Relaxed surfaces of Si2AlS (P-3m1)

Miller indices refer to the conventional cell with roughly a = 3.7 Å, c = 14.7 Å. A slab's termination, or an adsorbate's site, needn't be the most stable one. Unless it was free, the lattice is the bulk crystal's, which may come from another functional.

A (0001) slab (2 Al, 2 S and 4 Si atoms), relaxed in r2SCAN:
8
Lattice="3.7488 0 0 -1.8744 3.2465 0 0 0 24.6709" pbc="T T F"
S 0 2.164 6.96
Al 1.874 1.082 7.9
Si 1.874 1.082 10.332
Si 0 0 11.16
Si 0 0 13.511
Si 0 2.164 14.339
Al 0 2.164 16.771
S 1.874 1.082 17.711
